Relaxed point defects in BN (P63/mmc)

Each is one defect in a periodic cell, named by the atoms that it adds and removes. Nearby atoms may have rearranged, and its site needn't be the most stable one. Unless it was free, the lattice is the bulk crystal's, which may come from another functional.

Si in place of one B atom (B39N40Si, charge +1), loosely relaxed in r2SCAN+rVV10:
80
Lattice="-6.2481 -2.1644 -7.0053 6.2481 -2.1644 -7.0053 -1.2496 -6.4933 7.0053" pbc="T T T"
N -0.023 -4.533 -12.037
N -1.227 -6.457 -8.763
N 1.27 -6.454 -8.783
B -2.478 -5.734 -8.77
B 0.02 -5.736 -8.769
N -2.479 -4.29 -8.754
N 0.023 -4.286 -8.76
N 2.521 -4.291 -8.76
B -3.731 -3.569 -8.766
B 3.771 -3.57 -8.764
B -1.23 -7.901 -8.746
B -1.234 -3.571 -8.719
B 1.276 -3.569 -8.716
B 3.715 -5.121 -5.362
N -5.012 -4.407 -5.362
B 2.491 -7.264 -5.303
N -3.784 -6.531 -5.317
N 1.251 -6.518 -5.27
B -3.761 -5.102 -5.347
B -1.264 -5.092 -5.266
B 1.24 -5.081 -5.316
N -2.517 -4.381 -5.313
N -0.018 -4.379 -5.308
N 2.483 -4.372 -5.345
N 4.962 -4.413 -5.35
B -2.506 -2.941 -5.281
B -0.018 -2.94 -5.321
B 2.472 -2.937 -5.298
N -1.266 -2.219 -5.312
N 1.227 -2.217 -5.324
B -4.983 -3.002 -5.198
B 4.938 -3.005 -5.197
N -3.766 -2.223 -5.187
N 3.725 -2.217 -5.196
B -2.552 -7.204 -5.134
B 0.022 -7.2 -5.114
N -1.266 -6.54 -5.146
N -2.651 -8.634 -4.944
N 0.114 -8.636 -4.934
Si -1.273 -9.438 -4.816
N -3.727 -6.456 -1.755
N 1.273 -6.454 -1.751
B -4.977 -5.733 -1.757
B -2.479 -5.733 -1.765
B 0.021 -5.734 -1.767
B 2.52 -5.729 -1.758
N -2.478 -4.291 -1.799
N 0.021 -4.293 -1.808
N 2.522 -4.287 -1.785
B -3.727 -3.571 -1.779
B -1.228 -3.571 -1.804
B 1.267 -3.57 -1.802
N -1.23 -2.128 -1.793
N 1.273 -2.127 -1.796
B 0.02 -1.411 -1.781
N -4.977 -8.619 -1.742
N -2.476 -8.62 -1.707
N 0.021 -8.619 -1.699
N 2.52 -8.619 -1.734
B -6.23 -7.9 -1.74
B -3.73 -7.897 -1.729
B -1.228 -7.894 -1.691
B 1.272 -7.895 -1.722
B 3.77 -7.9 -1.735
N -6.226 -6.456 -1.729
N -1.229 -6.455 -1.741
N 3.768 -6.456 -1.724
N -1.271 -6.549 1.639
B -1.271 -5.11 1.627
N -2.52 -4.391 1.634
N -0.025 -4.387 1.615
B -0.024 -2.954 1.636
B -2.502 -7.273 1.679
B -0.037 -7.271 1.666
N -3.738 -6.545 1.728
N 1.199 -6.545 1.701
B 1.217 -5.101 1.669
B -4.941 -7.271 1.872
B 2.407 -7.266 1.856
N -1.229 -6.46 5.268

Si in place of one B atom (B39N40Si, charge -1), loosely relaxed in r2SCAN+rVV10:
80
Lattice="-6.2481 -2.1644 -7.0053 6.2481 -2.1644 -7.0053 -1.2496 -6.4933 7.0053" pbc="T T T"
N -0.594 -4.833 -11.998
B -0.657 -3.216 -9.248
N -1.922 -3.937 -8.775
N 0.608 -3.938 -8.77
B -0.656 -7.529 -8.724
N -0.657 -6.094 -8.734
B -1.911 -5.357 -8.719
B 0.596 -5.358 -8.719
N 3.097 -3.929 -8.691
B -3.147 -3.218 -8.732
B 1.831 -3.218 -8.734
B 1.912 -7.613 -5.364
N -4.35 -6.88 -5.403
N 0.673 -6.872 -5.351
B 3.153 -5.457 -5.378
B -4.339 -5.447 -5.368
N -5.586 -4.74 -5.364
N 4.398 -4.747 -5.368
B -1.839 -5.45 -5.285
B 0.665 -5.435 -5.344
N -3.091 -4.726 -5.309
N -0.59 -4.726 -5.307
N 1.913 -4.721 -5.346
B -3.091 -3.283 -5.271
B -0.59 -3.286 -5.339
B 1.912 -3.279 -5.309
N -1.839 -2.565 -5.313
N 0.657 -2.563 -5.344
B 0.687 -9.765 -5.181
B -3.113 -7.597 -5.243
B -0.563 -7.594 -5.198
N -1.84 -6.889 -5.215
B -5.589 -3.312 -5.178
B 4.406 -3.316 -5.201
N -4.338 -2.565 -5.174
N 3.157 -2.563 -5.221
N -3.178 -9.006 -5.082
N -0.499 -9.001 -5.005
Si -1.857 -9.764 -4.292
N -4.404 -8.257 -1.76
N 0.592 -8.258 -1.761
N -1.906 -8.243 -1.801
B -0.673 -7.54 -1.752
N 3.091 -8.257 -1.714
B -5.648 -7.539 -1.729
B -3.14 -7.54 -1.748
B 1.833 -7.541 -1.736
B 4.34 -7.536 -1.706
N -5.654 -6.094 -1.717
N -3.155 -6.089 -1.7
N -0.655 -6.089 -1.714
N 1.841 -6.095 -1.728
N 4.341 -6.093 -1.716
B -4.404 -5.371 -1.696
B -1.906 -5.372 -1.712
B 0.59 -5.371 -1.721
B 3.089 -5.372 -1.705
N -4.402 -3.931 -1.676
N -1.906 -3.928 -1.709
N 0.591 -3.928 -1.714
N 3.088 -3.933 -1.677
B -3.158 -3.206 -1.692
B -0.66 -3.207 -1.71
B 1.842 -3.208 -1.691
N -0.656 -1.764 -1.699
N 1.837 -1.766 -1.678
B -1.908 -1.043 -1.699
B 0.593 -1.042 -1.694
B -3.083 -7.618 1.644
B -0.6 -7.616 1.617
N -1.843 -6.893 1.603
N 0.637 -6.891 1.609
B -1.841 -5.452 1.594
B 0.655 -5.448 1.597
N -3.09 -4.732 1.605
N -0.595 -4.729 1.582
B -0.592 -3.289 1.623
N -4.321 -6.891 1.66
B 1.881 -7.6 1.763
N -0.657 -6.092 5.294

Si in place of one B atom (B39N40Si, atomic moments summing to 0.5 μB), relaxed in r2SCAN+rVV10:
80
Lattice="-6.2481 -2.1644 -7.0053 6.2481 -2.1644 -7.0053 -1.2496 -6.4933 7.0053" pbc="T T T"
N -0.027 -4.511 -12.109
B -1.224 -7.888 -8.763
N 1.276 -6.444 -8.753
B -2.473 -5.723 -8.751
B -3.723 -3.559 -8.756
B 3.775 -3.559 -8.758
N -1.222 -6.445 -8.734
B 0.026 -5.724 -8.679
N -2.47 -4.279 -8.707
N 2.524 -4.279 -8.714
N 0.028 -4.286 -8.558
B -1.223 -3.559 -8.602
B 1.276 -3.56 -8.608
B 2.482 -7.277 -5.351
N -3.787 -6.544 -5.392
B -3.771 -5.113 -5.38
B 3.716 -5.124 -5.374
N -5.019 -4.411 -5.407
N 4.962 -4.417 -5.392
N 1.243 -6.533 -5.333
B -1.271 -5.11 -5.255
B 1.232 -5.097 -5.305
N -2.523 -4.393 -5.302
N 2.477 -4.385 -5.32
B -5.012 -2.989 -5.252
B -2.521 -2.951 -5.263
B -0.025 -2.95 -5.26
B 2.474 -2.946 -5.272
N -1.273 -2.23 -5.261
N 1.221 -2.229 -5.272
B -2.55 -7.248 -5.235
B 0.007 -7.243 -5.212
N -1.274 -6.553 -5.205
N -0.023 -4.39 -5.25
B 4.959 -2.992 -5.248
N -3.772 -2.231 -5.217
N 3.722 -2.228 -5.218
N -2.627 -8.663 -5.086
N 0.076 -8.662 -5.079
Si -1.276 -9.448 -4.452
B -6.222 -7.889 -1.763
B 3.775 -7.888 -1.767
N -6.221 -6.445 -1.76
N -3.722 -6.445 -1.754
N 1.276 -6.445 -1.765
N 3.775 -6.445 -1.771
B -4.972 -5.723 -1.763
B -2.473 -5.724 -1.762
B 0.025 -5.724 -1.771
B 2.525 -5.723 -1.786
N -2.473 -4.28 -1.802
N 0.027 -4.281 -1.822
N 2.527 -4.279 -1.804
B -3.724 -3.559 -1.755
B -1.224 -3.559 -1.814
B 1.276 -3.559 -1.817
N -1.224 -2.116 -1.809
N 1.278 -2.116 -1.811
B 0.026 -1.396 -1.804
N -4.971 -8.61 -1.737
N 2.525 -8.609 -1.739
B -3.723 -7.888 -1.687
B 1.275 -7.887 -1.695
N -1.223 -6.446 -1.721
N -2.475 -8.606 -1.573
N 0.03 -8.607 -1.586
B -1.224 -7.886 -1.614
B -1.277 -5.119 1.617
B 1.216 -5.113 1.614
N -2.524 -4.397 1.619
N -0.032 -4.398 1.587
B -0.027 -2.96 1.595
B -2.513 -7.283 1.688
B -0.037 -7.282 1.677
N -3.749 -6.556 1.67
N -1.276 -6.559 1.654
N 1.196 -6.555 1.651
B -4.98 -7.271 1.789
B 2.431 -7.268 1.779
N -1.223 -6.446 5.224

Si in place of one B atom (B39N40Si, charge +1), loosely relaxed in HSE06:
80
Lattice="-6.2481 -2.1644 -7.0053 6.2481 -2.1644 -7.0053 -1.2496 -6.4933 7.0053" pbc="T T T"
N -0.04 -5.192 -12.693
N -1.208 -5.79 -8.751
N 1.293 -5.788 -8.772
B -2.459 -5.066 -8.756
B 0.043 -5.066 -8.771
B 2.543 -5.067 -8.777
N 0.042 -3.624 -8.794
N 2.545 -3.622 -8.775
B -1.207 -2.902 -8.772
B 1.29 -2.902 -8.793
B -1.208 -7.223 -8.683
N -2.461 -3.622 -8.746
B -3.702 -2.904 -8.669
B 3.784 -2.905 -8.708
N 0.041 -7.955 -8.644
Si -1.277 -10.102 -6.211
N -2.658 -9.311 -5.711
N 0.076 -9.312 -5.651
B -2.567 -7.9 -5.431
B -0.007 -7.893 -5.41
N -1.289 -7.212 -5.394
B -5.02 -3.655 -5.412
B 4.936 -3.656 -5.426
N -3.787 -2.888 -5.379
N 3.704 -2.886 -5.405
B -1.287 -5.768 -5.263
B -2.534 -3.609 -5.251
B 2.456 -3.604 -5.251
N -3.8 -7.206 -5.214
N 1.224 -7.194 -5.209
B -3.784 -5.772 -5.191
B 1.214 -5.755 -5.188
B 3.7 -5.778 -5.155
N -5.034 -5.068 -5.197
N -2.538 -5.05 -5.226
N -0.041 -5.048 -5.211
N 2.461 -5.042 -5.182
B -0.041 -3.608 -5.188
N -1.289 -2.885 -5.19
N 1.207 -2.885 -5.193
N -2.458 -7.953 -1.77
N 0.043 -7.953 -1.794
B -1.208 -7.23 -1.788
B 1.283 -7.228 -1.76
N -1.207 -5.788 -1.779
N 1.294 -5.788 -1.761
B -2.455 -5.066 -1.767
B 0.04 -5.068 -1.77
N -2.455 -3.623 -1.769
N 2.54 -3.622 -1.761
N 2.545 -7.95 -1.684
B -3.7 -7.227 -1.723
N -3.707 -5.788 -1.737
N 3.792 -5.79 -1.663
B -4.95 -5.062 -1.723
B 2.534 -5.062 -1.742
N 0.043 -3.624 -1.747
B -1.207 -2.909 -1.74
B 1.289 -2.907 -1.73
N -1.205 -1.456 -1.666
N -4.961 -7.949 -1.632
N 1.288 -1.455 -1.64
B -6.17 -7.207 -1.503
B 3.75 -7.208 -1.539
B 0.039 -0.78 -1.514
B -4.987 -7.931 1.606
B 2.407 -7.929 1.562
B -0.051 -7.939 1.839
N -3.77 -7.213 1.814
N 1.188 -7.214 1.782
B -3.782 -5.768 1.836
B 1.201 -5.77 1.819
B -0.043 -3.616 1.834
N -1.3 -2.905 1.804
B -2.53 -7.939 1.853
N -1.291 -7.216 1.897
B -1.293 -5.775 1.891
N -2.54 -5.052 1.895
N -0.046 -5.053 1.889
N -1.216 -5.786 5.852

Si in place of one B atom (B39N40Si, atomic moments summing to 0.5 μB), loosely relaxed in HSE06:
80
Lattice="-6.2481 -2.1644 -7.0053 6.2481 -2.1644 -7.0053 -1.2496 -6.4933 7.0053" pbc="T T T"
N -0.032 -4.527 -12.163
B -1.219 -7.871 -8.761
N 1.282 -6.428 -8.754
B -2.469 -5.706 -8.752
B -3.717 -3.542 -8.75
B 3.78 -3.543 -8.756
N -1.218 -6.428 -8.743
B 0.031 -5.708 -8.707
N -2.465 -4.262 -8.725
N 2.529 -4.263 -8.73
B -1.218 -3.542 -8.659
B 1.28 -3.543 -8.665
N 0.032 -4.268 -8.632
N -3.797 -6.56 -5.363
N -5.025 -4.432 -5.356
B -2.556 -7.263 -5.272
B 0.002 -7.258 -5.254
B 2.479 -7.293 -5.32
N 1.241 -6.549 -5.318
B -3.778 -5.131 -5.343
B -1.278 -5.127 -5.26
B 1.228 -5.115 -5.286
B 3.712 -5.142 -5.324
N -2.53 -4.41 -5.285
N -0.028 -4.408 -5.25
N 2.473 -4.404 -5.287
N 4.957 -4.436 -5.341
B -5.016 -3.008 -5.258
B -2.524 -2.968 -5.256
B -0.03 -2.968 -5.251
B 2.467 -2.964 -5.26
B 4.952 -3.008 -5.256
N -1.277 -2.246 -5.252
N 1.216 -2.246 -5.26
N -2.63 -8.68 -5.179
N 0.071 -8.679 -5.173
N -1.279 -6.569 -5.244
N -3.776 -2.249 -5.232
N 3.714 -2.246 -5.236
Si -1.281 -9.455 -4.541
B -6.218 -7.871 -1.753
B 3.78 -7.871 -1.759
N -6.216 -6.428 -1.758
N -3.717 -6.427 -1.754
N 1.281 -6.428 -1.765
N 3.781 -6.428 -1.767
B -4.967 -5.706 -1.759
B -2.468 -5.706 -1.758
B 0.031 -5.706 -1.767
B 2.53 -5.707 -1.776
N -2.467 -4.263 -1.777
N 0.032 -4.263 -1.791
N 2.532 -4.263 -1.782
B -3.718 -3.542 -1.751
B -1.218 -3.542 -1.784
B 1.281 -3.542 -1.787
N -1.218 -2.099 -1.778
N 1.282 -2.099 -1.777
B 0.031 -1.378 -1.775
N -4.967 -8.592 -1.737
N 0.033 -8.591 -1.657
N 2.532 -8.593 -1.746
B -3.719 -7.87 -1.711
B -1.219 -7.871 -1.671
B 1.281 -7.871 -1.722
N -1.218 -6.429 -1.738
N -2.47 -8.59 -1.644
B -2.518 -7.299 1.714
B -0.044 -7.298 1.705
B 2.426 -7.287 1.746
N -3.751 -6.571 1.69
N -1.282 -6.577 1.697
N 1.19 -6.573 1.673
B -1.282 -5.136 1.673
B 1.208 -5.13 1.654
N -2.527 -4.414 1.675
N -0.038 -4.415 1.651
B -0.034 -2.978 1.653
B -4.983 -7.289 1.757
N -1.218 -6.428 5.243

Si in place of one B atom (B39N40Si, charge -1), loosely relaxed in HSE06:
80
Lattice="-6.2481 -2.1644 -7.0053 6.2481 -2.1644 -7.0053 -1.2496 -6.4933 7.0053" pbc="T T T"
N -0.597 -4.837 -12.01
B -0.653 -3.217 -9.246
N -1.925 -3.943 -8.805
N 0.616 -3.943 -8.791
B -0.655 -7.53 -8.73
N -0.655 -6.095 -8.746
B -1.911 -5.361 -8.738
B 0.6 -5.361 -8.733
N 3.102 -3.931 -8.698
B -3.146 -3.22 -8.75
B 1.836 -3.222 -8.744
B 1.911 -7.61 -5.353
N -4.355 -6.877 -5.38
N 3.157 -6.895 -5.378
B 3.151 -5.456 -5.362
B -4.341 -5.445 -5.357
N 0.673 -6.869 -5.339
B -1.841 -5.447 -5.284
B 0.663 -5.433 -5.337
N -5.589 -4.741 -5.348
N -3.092 -4.725 -5.305
N -0.592 -4.724 -5.305
N 1.911 -4.719 -5.333
N 4.396 -4.747 -5.348
B -3.093 -3.282 -5.273
B -0.592 -3.284 -5.331
B 1.909 -3.277 -5.301
N -1.842 -2.563 -5.311
N 0.655 -2.561 -5.332
B 0.688 -9.765 -5.185
B -3.116 -7.592 -5.232
B -0.564 -7.589 -5.201
N -1.842 -6.886 -5.216
B -5.589 -3.312 -5.184
B 4.4 -3.316 -5.197
N -4.34 -2.564 -5.185
N 3.153 -2.561 -5.217
N -3.187 -9 -5.075
N -0.497 -8.997 -5.022
Si -1.857 -9.76 -4.287
N -4.403 -8.259 -1.769
N 0.594 -8.261 -1.766
N -1.904 -8.238 -1.824
B -3.139 -7.54 -1.761
B -0.671 -7.541 -1.762
N 3.094 -8.259 -1.716
B -5.645 -7.54 -1.734
B 1.835 -7.544 -1.737
B 4.343 -7.537 -1.709
N -5.653 -6.095 -1.724
N -3.153 -6.089 -1.711
N -0.653 -6.089 -1.719
N 1.842 -6.098 -1.73
N 4.343 -6.095 -1.719
B -4.402 -5.373 -1.704
B -1.904 -5.373 -1.717
B 0.592 -5.373 -1.723
B 3.09 -5.376 -1.71
N -4.397 -3.934 -1.687
N -1.902 -3.929 -1.714
N 0.593 -3.93 -1.72
N 3.088 -3.937 -1.691
B -3.154 -3.208 -1.698
B -0.656 -3.208 -1.714
B 1.844 -3.21 -1.701
N -0.652 -1.765 -1.704
N 1.838 -1.769 -1.694
B -1.904 -1.045 -1.702
B 0.596 -1.043 -1.702
B -0.603 -7.614 1.633
N -1.845 -6.891 1.623
N 0.632 -6.888 1.632
B -1.843 -5.451 1.615
B 0.65 -5.446 1.619
N -0.598 -4.728 1.609
B -0.595 -3.289 1.64
B -3.085 -7.616 1.653
N -4.321 -6.888 1.668
B 1.875 -7.598 1.776
N -0.654 -6.094 5.29

O in place of one N atom (B40N39O, atomic moments summing to 0.5 μB), loosely relaxed in r2SCAN+rVV10:
80
Lattice="-6.2481 -2.1644 -7.0053 6.2481 -2.1644 -7.0053 -1.2496 -6.4933 7.0053" pbc="T T T"
O -0.01 -4.355 -12.292
B -1.241 -7.951 -8.768
N -1.24 -6.509 -8.775
N 1.26 -6.509 -8.789
B -2.49 -5.786 -8.776
B 0.009 -5.786 -8.763
N -2.488 -4.343 -8.779
N 2.508 -4.343 -8.78
B -3.738 -3.622 -8.775
B -1.237 -3.619 -8.766
B 1.256 -3.619 -8.766
B 3.756 -3.621 -8.771
N 0.01 -4.348 -8.745
B -0.007 -7.213 -5.252
B 2.489 -7.201 -5.295
N -3.758 -6.48 -5.293
N 1.242 -6.479 -5.294
B -3.754 -5.042 -5.294
B -1.257 -5.043 -5.267
B 1.242 -5.038 -5.283
B 3.74 -5.038 -5.292
N -5.016 -4.31 -5.31
N -2.514 -4.317 -5.281
N -0.007 -4.317 -5.27
N 2.497 -4.313 -5.28
N 4.999 -4.309 -5.304
B -4.984 -2.889 -5.292
B -2.509 -2.876 -5.268
B -0.007 -2.875 -5.272
B 2.495 -2.872 -5.262
B 4.968 -2.888 -5.281
N -3.772 -2.151 -5.256
N -1.261 -2.151 -5.27
N 1.245 -2.149 -5.265
N -2.505 -8.649 -5.18
N -0.009 -8.649 -5.184
B -2.505 -7.214 -5.249
N -1.259 -6.48 -5.241
N 3.755 -2.147 -5.246
B -1.255 -9.332 -4.815
N -4.989 -8.673 -1.762
N 2.51 -8.672 -1.75
B -3.738 -7.952 -1.761
B -1.241 -7.954 -1.755
B -6.238 -7.95 -1.759
B 3.757 -7.95 -1.753
N -6.238 -6.508 -1.771
N -3.739 -6.508 -1.782
N -1.239 -6.509 -1.772
N 1.26 -6.506 -1.763
N 3.759 -6.508 -1.763
B -4.989 -5.788 -1.778
B -2.49 -5.788 -1.782
B 0.008 -5.788 -1.771
B 2.508 -5.786 -1.765
N -2.489 -4.344 -1.787
N 0.009 -4.343 -1.775
N 2.509 -4.342 -1.773
B -3.74 -3.622 -1.783
B -1.241 -3.623 -1.778
B 1.258 -3.623 -1.772
N -1.24 -2.179 -1.765
N 1.259 -2.179 -1.764
B 0.009 -1.458 -1.76
N -2.491 -8.671 -1.733
N 0.012 -8.671 -1.727
B 1.256 -7.951 -1.748
B -2.512 -7.2 1.719
B -0.006 -7.198 1.724
N -3.761 -6.479 1.71
N -1.26 -6.48 1.715
N 1.243 -6.48 1.72
B -1.26 -5.038 1.708
B 1.246 -5.039 1.713
N -2.506 -4.312 1.708
N -0.008 -4.316 1.704
B -0.007 -2.884 1.7
B -5.02 -7.184 1.755
B 2.506 -7.181 1.763
N -1.24 -6.508 5.266

O in place of one N atom (B40N39O, charge -1), loosely relaxed in r2SCAN+rVV10:
80
Lattice="-6.2481 -2.1644 -7.0053 6.2481 -2.1644 -7.0053 -1.2496 -6.4933 7.0053" pbc="T T T"
O -0.623 -4.705 -12.078
B -0.627 -3.286 -9.607
N -1.895 -4.021 -9.082
N 0.641 -4.02 -9.079
N -0.628 -6.174 -8.928
B -1.882 -5.43 -8.914
B 0.625 -5.429 -8.916
B -3.107 -3.301 -8.904
B 1.852 -3.301 -8.898
B -0.627 -7.607 -8.817
N 3.122 -4.011 -8.754
B 1.872 -7.533 -5.259
N 0.628 -6.808 -5.251
N 3.127 -6.81 -5.281
B 0.626 -5.367 -5.268
B 3.124 -5.37 -5.269
N -0.622 -4.644 -5.254
N 1.882 -4.642 -5.268
B -0.622 -3.203 -5.276
N -1.879 -2.481 -5.256
N 0.634 -2.482 -5.266
N -4.373 -6.809 -5.235
B -4.364 -5.372 -5.241
B -1.872 -5.373 -5.219
N -5.626 -4.645 -5.235
N -3.126 -4.641 -5.236
N 4.382 -4.646 -5.244
B -5.614 -3.218 -5.152
B -3.134 -3.199 -5.224
B 1.89 -3.198 -5.241
B 4.372 -3.218 -5.159
N -4.394 -2.478 -5.154
N 3.15 -2.479 -5.165
B 0.6 -9.672 -5.117
B -3.119 -7.545 -5.121
B -0.622 -7.544 -5.126
N -1.872 -6.804 -5.138
N -3.125 -8.965 -4.97
N -0.621 -8.964 -4.964
B -1.873 -9.598 -4.375
N -1.877 -8.323 -2.043
N -4.377 -8.338 -1.878
N 0.621 -8.338 -1.863
B -3.106 -7.628 -1.887
B -0.652 -7.629 -1.875
B -5.615 -7.619 -1.789
B 1.859 -7.624 -1.763
N -5.625 -6.172 -1.782
N 4.37 -6.171 -1.767
B -4.374 -5.452 -1.756
N -4.375 -4.009 -1.764
N 3.119 -4.01 -1.76
N 3.122 -8.337 -1.724
B 4.372 -7.614 -1.728
N -3.126 -6.175 -1.748
N -0.63 -6.176 -1.728
N 1.87 -6.176 -1.727
B -1.88 -5.457 -1.722
B 0.616 -5.458 -1.709
B 3.118 -5.451 -1.74
N -1.876 -4.01 -1.688
N 0.62 -4.012 -1.686
B -3.13 -3.289 -1.734
B -0.629 -3.289 -1.683
B 1.873 -3.287 -1.73
N -0.628 -1.844 -1.676
N 1.873 -1.846 -1.749
B -1.884 -1.123 -1.713
B 0.627 -1.124 -1.717
B -3.129 -7.531 1.731
B -0.615 -7.532 1.729
N -1.873 -6.813 1.713
B -1.873 -5.371 1.722
N -0.623 -4.648 1.733
N -4.379 -6.811 1.76
N 0.633 -6.811 1.762
B 0.633 -5.37 1.758
B -0.62 -3.213 1.757
B 1.904 -7.509 1.885
N -0.626 -6.174 5.267

O in place of one N atom (B40N39O, atomic moments summing to 0.5 μB), loosely relaxed in HSE06:
80
Lattice="-6.2481 -2.1644 -7.0053 6.2481 -2.1644 -7.0053 -1.2496 -6.4933 7.0053" pbc="T T T"
O -0.009 -4.36 -12.3
B -1.24 -7.954 -8.768
N -1.24 -6.511 -8.772
N 1.261 -6.511 -8.783
B -2.49 -5.788 -8.775
B 0.01 -5.789 -8.755
N -2.488 -4.346 -8.775
N 2.509 -4.345 -8.778
B -3.738 -3.624 -8.771
B -1.237 -3.622 -8.763
B 1.256 -3.622 -8.762
B 3.757 -3.624 -8.772
N 0.011 -4.351 -8.735
B -2.508 -7.207 -5.251
B 2.489 -7.198 -5.293
N -3.761 -6.475 -5.296
N 1.244 -6.474 -5.292
B -3.752 -5.039 -5.298
B -1.257 -5.04 -5.262
B 1.241 -5.034 -5.282
B 3.737 -5.038 -5.297
N -5.014 -4.311 -5.312
N -2.512 -4.312 -5.277
N -0.009 -4.312 -5.266
N 2.495 -4.311 -5.282
N 4.995 -4.311 -5.307
B -4.988 -2.89 -5.289
B -2.513 -2.871 -5.267
B -0.008 -2.871 -5.267
B 2.497 -2.869 -5.265
B 4.973 -2.889 -5.286
N -3.776 -2.148 -5.255
N -1.263 -2.149 -5.265
N 1.246 -2.15 -5.265
N 3.759 -2.147 -5.25
N -2.516 -8.639 -5.186
N 0 -8.639 -5.186
B -0.006 -7.206 -5.25
N -1.259 -6.476 -5.239
B -1.257 -9.322 -4.843
N -4.989 -8.675 -1.759
N 2.51 -8.675 -1.755
B -6.238 -7.952 -1.758
B -3.737 -7.954 -1.753
B -1.24 -7.957 -1.753
B 3.757 -7.952 -1.755
N -6.238 -6.51 -1.768
N -3.738 -6.51 -1.774
N -1.239 -6.512 -1.768
N 1.26 -6.51 -1.766
N 3.759 -6.511 -1.766
B -4.988 -5.79 -1.773
B -2.489 -5.79 -1.777
B 0.009 -5.791 -1.773
B 2.508 -5.79 -1.768
N -2.488 -4.346 -1.784
N 0.01 -4.346 -1.778
N 2.509 -4.346 -1.776
B -3.739 -3.624 -1.779
B -1.24 -3.625 -1.779
B 1.259 -3.625 -1.776
N -1.24 -2.182 -1.769
N 1.26 -2.182 -1.768
B 0.009 -1.461 -1.763
N -2.491 -8.674 -1.725
N 0.012 -8.674 -1.724
B 1.257 -7.954 -1.749
B -2.51 -7.199 1.722
B -0.007 -7.199 1.723
N -3.757 -6.476 1.714
N -1.259 -6.478 1.716
N 1.24 -6.476 1.717
B -1.26 -5.037 1.707
B 1.244 -5.036 1.71
N -2.507 -4.311 1.707
N -0.01 -4.313 1.702
B -0.009 -2.881 1.697
B -5.017 -7.181 1.753
B 2.501 -7.18 1.757
N -1.239 -6.511 5.26

O in place of one N atom (B40N39O, charge -1), loosely relaxed in HSE06:
80
Lattice="-6.2481 -2.1644 -7.0053 6.2481 -2.1644 -7.0053 -1.2496 -6.4933 7.0053" pbc="T T T"
O -0.623 -4.717 -12.082
B -0.626 -3.283 -9.592
N -1.898 -4.021 -9.083
N 0.645 -4.02 -9.079
N -0.627 -6.172 -8.912
B -1.882 -5.429 -8.912
B 0.626 -5.428 -8.914
B -3.109 -3.3 -8.902
B 1.854 -3.3 -8.9
B -0.626 -7.606 -8.806
N 3.123 -4.01 -8.757
B 1.871 -7.534 -5.257
N 0.628 -6.807 -5.251
N 3.126 -6.812 -5.276
B 0.625 -5.367 -5.271
B 3.122 -5.372 -5.267
N -0.623 -4.643 -5.262
N 1.881 -4.644 -5.269
B -0.623 -3.202 -5.279
N -1.881 -2.482 -5.262
N 0.635 -2.483 -5.269
N -4.373 -6.812 -5.238
B -4.366 -5.375 -5.248
B -1.872 -5.372 -5.227
N -5.627 -4.651 -5.241
N 4.38 -4.651 -5.244
N -3.128 -4.643 -5.245
B -5.618 -3.224 -5.158
B -3.136 -3.201 -5.232
B 1.891 -3.199 -5.242
B 4.374 -3.224 -5.161
N -4.398 -2.481 -5.163
N 3.152 -2.482 -5.169
B 0.6 -9.675 -5.115
B -3.12 -7.544 -5.121
B -0.622 -7.542 -5.126
N -1.873 -6.804 -5.147
N -3.128 -8.962 -4.96
N -0.618 -8.96 -4.958
B -1.873 -9.595 -4.375
N -1.877 -8.316 -2.042
N -4.375 -8.336 -1.867
N 0.621 -8.337 -1.857
B -3.106 -7.623 -1.886
B -0.651 -7.624 -1.878
B -5.614 -7.618 -1.782
B 1.859 -7.623 -1.762
N -5.624 -6.171 -1.772
N -3.125 -6.171 -1.75
N 4.371 -6.171 -1.754
B -4.373 -5.449 -1.753
N -4.374 -4.007 -1.764
N 3.12 -4.009 -1.758
N 3.122 -8.336 -1.721
B 4.372 -7.614 -1.722
N -0.628 -6.172 -1.735
N 1.87 -6.175 -1.726
B -1.878 -5.454 -1.729
B 0.618 -5.456 -1.713
B 3.119 -5.449 -1.736
N -1.874 -4.007 -1.699
N 0.621 -4.01 -1.696
B -3.129 -3.287 -1.738
B -0.628 -3.288 -1.691
B 1.873 -3.286 -1.732
N -0.627 -1.843 -1.683
N 1.872 -1.845 -1.748
B -1.883 -1.123 -1.714
B 0.627 -1.123 -1.716
B -3.13 -7.532 1.731
B -0.615 -7.533 1.73
N -1.873 -6.814 1.718
B -1.875 -5.373 1.725
N -0.624 -4.652 1.736
N -4.379 -6.811 1.761
N 0.634 -6.813 1.764
B 0.633 -5.372 1.758
B -0.622 -3.217 1.756
B 1.904 -7.512 1.889
N -0.625 -6.173 5.275
